Relaxed point defects in SrGeTeO6 (P312)

Each is one defect in a periodic cell, named by the atoms that it adds and removes. Nearby atoms may have rearranged, and its site needn't be the most stable one. Unless it was free, the lattice is the bulk crystal's, which may come from another functional.

One interstitial H atom (Ge8HO48Sr8Te8, charge +1), loosely relaxed in r2SCAN:
73
Lattice="-5.0789 -8.7969 0 -10.1578 0 0 0 0 -10.877" pbc="T T T"
O -14.236 -7.126 -9.276
O -9.175 -7.137 -9.261
O -11.702 -6.063 -9.257
O -9.51 -4.418 -9.273
O -11.736 -2.747 -9.256
O -9.166 -1.661 -9.262
O -4.073 -1.669 -9.262
O -6.629 -6.047 -9.203
O -6.661 -2.766 -9.188
O -6.976 -0.024 -9.235
O -1.897 -0.02 -9.245
O -4.525 -4.419 -9.138
Te -7.608 -7.356 -8.165
Te -12.659 -7.331 -8.171
Ge -5.047 -5.958 -8.184
Ge -10.125 -5.872 -8.202
Te -10.132 -2.945 -8.206
Te -5.056 -2.863 -8.165
Ge -7.623 -1.453 -8.159
Ge -2.497 -1.477 -8.174
O -13.299 -8.792 -7.094
O -6.004 -7.157 -7.095
O -11.091 -7.104 -7.095
O -8.576 -6.093 -7.097
O -3.505 -6.054 -7.098
O -10.693 -4.422 -7.103
O -8.565 -2.707 -7.1
O -3.491 -2.746 -7.081
O -11.118 -1.707 -7.099
O -6.036 -1.643 -7.078
O -3.133 -0.041 -7.095
O -5.688 -4.415 -6.908
H -5.181 -4.42 -6.054
Sr -10.157 -8.758 -5.432
Sr -12.515 -4.406 -5.43
Sr -7.868 -4.404 -5.394
Sr -10.167 -0.056 -5.437
O -4.513 -4.418 -3.948
O -6.698 -2.743 -3.853
O -4.151 -7.151 -3.841
O -9.234 -7.094 -3.81
O -11.746 -6.098 -3.806
O -6.684 -6.058 -3.847
O -9.662 -4.418 -3.791
O -1.6 -2.697 -3.804
O -9.208 -1.707 -3.803
O -4.127 -1.656 -3.848
O -7.037 -0.035 -3.823
O -1.964 -0.003 -3.825
Ge -5.1 -5.879 -2.804
Te -5.095 -2.944 -2.806
Te -12.731 -7.361 -2.747
Te -7.647 -7.322 -2.747
Ge -10.205 -5.877 -2.694
Te -10.201 -2.932 -2.692
Ge -7.639 -1.494 -2.747
Ge -2.571 -1.455 -2.746
O -6.059 -7.109 -1.685
O -3.547 -6.069 -1.703
O -5.679 -4.425 -1.731
O -3.517 -2.749 -1.713
O -6.069 -1.702 -1.691
O -8.25 -0.038 -1.665
O -3.179 -0.009 -1.672
O -11.158 -7.135 -1.645
O -8.623 -6.066 -1.65
O -10.813 -4.415 -1.621
O -8.595 -2.746 -1.65
O -1.015 -1.658 -1.638
Sr -5.092 -0.003 -0.053
Sr -5.085 -8.793 -0.048
Sr -7.586 -4.417 -0.048
Sr -2.599 -4.418 -0.031

One interstitial H atom (Ge8HO48Sr8Te8, charge -1), loosely relaxed in r2SCAN:
73
Lattice="-5.0789 -8.7969 0 -10.1578 0 0 0 0 -10.877" pbc="T T T"
Sr -5.084 -8.778 -10.857
Sr -10.201 -8.668 -10.864
Sr -7.753 -4.495 -10.847
O -7.032 -2.75 -9.357
O -9.087 -6.963 -9.319
O -11.712 -6.231 -9.263
O -9.769 -4.368 -9.303
O -6.951 -8.707 -9.172
O -6.489 -5.979 -9.157
O -1.784 -2.688 -9.203
O -9.425 -1.61 -9.164
O -4.163 -1.292 -9.192
O -7.062 -0.125 -9.243
O -3.863 -4.891 -9.149
O -14.326 -7.393 -9.006
H -3.054 -4.811 -8.606
Te -5.143 -2.902 -8.317
Ge -10.182 -5.871 -8.183
Ge -7.773 -1.591 -8.191
Te -12.642 -7.495 -8.1
Te -7.575 -7.221 -8.138
Te -10.355 -2.928 -8.145
Ge -2.661 -1.327 -8.127
Ge -4.953 -5.971 -7.992
O -10.983 -7.256 -7.138
O -8.587 -5.906 -7.143
O -10.976 -4.469 -7.146
O -8.771 -2.808 -7.076
O -6.24 -1.863 -7.099
O -8.25 -8.629 -7.041
O -6.059 -7.114 -6.965
O -5.426 -4.54 -6.952
O -3.609 -2.49 -7.023
O -1.098 -1.657 -7.033
O -8.161 -0.143 -6.992
O -13.525 -6.253 -6.931
Sr -7.454 -4.325 -5.535
Sr -2.741 -4.273 -5.499
Sr -5.106 -0.234 -5.531
Sr -10.148 -0.031 -5.47
O -9.227 -7.198 -3.856
O -9.482 -4.417 -3.875
O -12.077 -8.782 -3.814
O -4.164 -7.124 -3.796
O -6.673 -6.074 -3.804
O -11.762 -6.013 -3.847
O -4.514 -4.423 -3.755
O -11.708 -2.748 -3.817
O -6.624 -2.681 -3.788
O -4.063 -1.729 -3.781
O -9.144 -1.649 -3.82
O -1.902 -0.053 -3.802
Te -7.638 -7.374 -2.763
Te -12.715 -7.301 -2.763
Ge -10.149 -5.88 -2.842
Te -10.098 -2.946 -2.782
Ge -5.125 -5.874 -2.7
Te -5.075 -2.938 -2.666
Ge -2.506 -1.508 -2.711
Ge -7.586 -1.435 -2.715
O -13.299 -8.784 -1.661
O -11.137 -7.065 -1.696
O -8.626 -6.119 -1.707
O -10.671 -4.427 -1.714
O -8.53 -2.727 -1.681
O -11.092 -1.715 -1.656
O -3.147 -0.051 -1.661
O -6.071 -7.137 -1.649
O -3.538 -6.059 -1.65
O -5.734 -4.408 -1.607
O -3.462 -2.773 -1.624
O -6.014 -1.618 -1.635
Sr -12.476 -4.438 -0.111

One interstitial H atom (Ge8HO48Sr8Te8, atomic moments summing to 0.9 μB), loosely relaxed in r2SCAN:
73
Lattice="-5.0789 -8.7969 0 -10.1578 0 0 0 0 -10.877" pbc="T T T"
Sr -2.648 -4.392 -10.866
O -6.667 -2.572 -9.355
O -12.087 -8.72 -9.294
O -9.21 -7.155 -9.252
O -4.105 -7.104 -9.266
O -9.478 -4.421 -9.266
O -11.701 -2.764 -9.261
O -4.03 -1.708 -9.282
O -9.186 -1.627 -9.293
O -1.932 -0.045 -9.279
O -6.676 -6.061 -9.189
O -11.714 -5.992 -9.235
O -4.564 -4.495 -9.194
Te -7.622 -7.392 -8.175
Te -12.683 -7.284 -8.18
Ge -10.123 -5.866 -8.194
Te -10.097 -2.927 -8.22
Te -5.081 -2.851 -8.161
Ge -2.49 -1.506 -8.169
Ge -7.608 -1.39 -8.229
Ge -5.09 -5.945 -8.144
O -5.999 -7.29 -7.153
O -8.512 -2.693 -7.156
O -13.338 -8.759 -7.14
O -11.11 -7.077 -7.091
O -8.582 -6.127 -7.087
O -3.51 -6.05 -7.077
O -10.644 -4.397 -7.088
O -3.405 -2.719 -7.061
O -11.071 -1.684 -7.119
O -6.079 -1.472 -7.126
O -3.147 -0.06 -7.103
O -5.746 -4.727 -6.755
H -5.201 -4.846 -5.942
Sr -10.154 -8.746 -5.462
Sr -12.528 -4.38 -5.467
Sr -10.145 -0.055 -5.457
Sr -7.879 -4.384 -5.431
O -4.476 -4.423 -3.906
O -6.692 -2.751 -3.852
O -7.033 -8.785 -3.819
O -9.231 -7.085 -3.803
O -4.149 -7.147 -3.828
O -11.746 -6.088 -3.795
O -6.676 -6.04 -3.833
O -9.657 -4.415 -3.777
O -1.6 -2.693 -3.796
O -9.207 -1.712 -3.805
O -4.123 -1.647 -3.846
O -7.037 -0.034 -3.825
Ge -5.09 -5.873 -2.782
Te -5.087 -2.939 -2.805
Ge -7.638 -1.498 -2.75
Te -12.723 -7.36 -2.739
Te -7.645 -7.306 -2.742
Ge -10.204 -5.872 -2.681
Te -10.202 -2.93 -2.682
Ge -2.566 -1.44 -2.745
O -8.258 -8.791 -1.671
O -6.057 -7.101 -1.675
O -3.539 -6.079 -1.682
O -5.666 -4.414 -1.715
O -3.516 -2.724 -1.705
O -6.068 -1.695 -1.701
O -8.253 -0.042 -1.67
O -11.144 -7.152 -1.643
O -8.614 -6.044 -1.644
O -10.829 -4.41 -1.613
O -8.592 -2.747 -1.647
O -1.006 -1.64 -1.637
Sr -5.083 -8.763 -0.021
Sr -7.537 -4.379 -0.005
Sr -5.089 -0.062 -0.016
